Relaxed point defects in MgCo4Si2 (P42/mnm)

Each is one defect in a periodic cell, named by the atoms that it adds and removes. Nearby atoms may have rearranged, and its site needn't be the most stable one. Unless it was free, the lattice is the bulk crystal's, which may come from another functional.

One interstitial H atom (Co32HMg8Si16, net moment 43.9 μB), relaxed in r2SCAN with the lattice free:
57
Lattice="-6.7315 -6.7315 0 -6.691 6.691 0 6.7112 0.0203 -7.7514" pbc="T T T"
Co -0.712 -2.35 -7.751
Co 2.348 0.71 -7.751
Si 1.428 -1.429 -7.748
Si -1.454 1.452 -7.7
Co -2.7 -5.689 -5.821
Co -1.044 -4.033 -5.821
Co 1.017 -2.678 -5.821
Co -5.722 -2.637 -5.821
Si -1.947 -1.882 -5.821
Co -4.096 -1.011 -5.821
Co 2.677 -1.018 -5.821
Mg -6.738 0.005 -5.821
Mg -0.005 0.003 -5.821
Co -2.708 0.925 -5.821
Si -4.79 1.863 -5.821
Si 1.88 1.946 -5.821
H -2.516 2.514 -5.821
Co -0.927 2.707 -5.821
Si -1.865 4.789 -5.821
Mg -3.389 -3.344 -3.884
Co -7.421 -2.351 -3.862
Co -0.712 -2.35 -3.892
Si -5.291 -1.442 -3.878
Si 1.428 -1.429 -3.894
Co -9.071 -0.703 -3.886
Co -2.361 -0.684 -3.882
Co -4.382 0.688 -3.862
Co 2.348 0.71 -3.892
Si -8.175 1.442 -3.876
Si -1.454 1.452 -3.942
Co -6.03 2.338 -3.886
Co 0.682 2.359 -3.882
Mg -3.374 3.373 -3.797
Si -4.842 -4.815 -1.957
Si -1.918 -1.891 -1.957
Mg -0.017 0.016 -1.961
Co -2.664 1.011 -1.964
Co -1.012 2.663 -1.964
Co -5.704 4.045 -1.954
Co -4.047 5.702 -1.954
Co -5.724 -2.666 -1.937
Si -8.629 -1.911 -1.934
Co -4.067 -1.009 -1.937
Mg -6.729 -0.004 -1.93
Co -9.375 0.99 -1.927
Si -4.822 1.896 -1.934
Co -7.723 2.643 -1.927
Mg -3.395 -3.338 -0.094
Co -6.05 -4.373 -0.005
Co -9.072 -0.704 -0.009
Co -2.36 -0.683 -0.005
Co -11.093 0.667 -0.029
Si -1.464 1.462 -0.015
Co -6.029 2.339 -0.009
Mg -3.369 3.367 -0.007
Co -7.4 4.36 -0.029
Si -5.27 5.269 -0.013
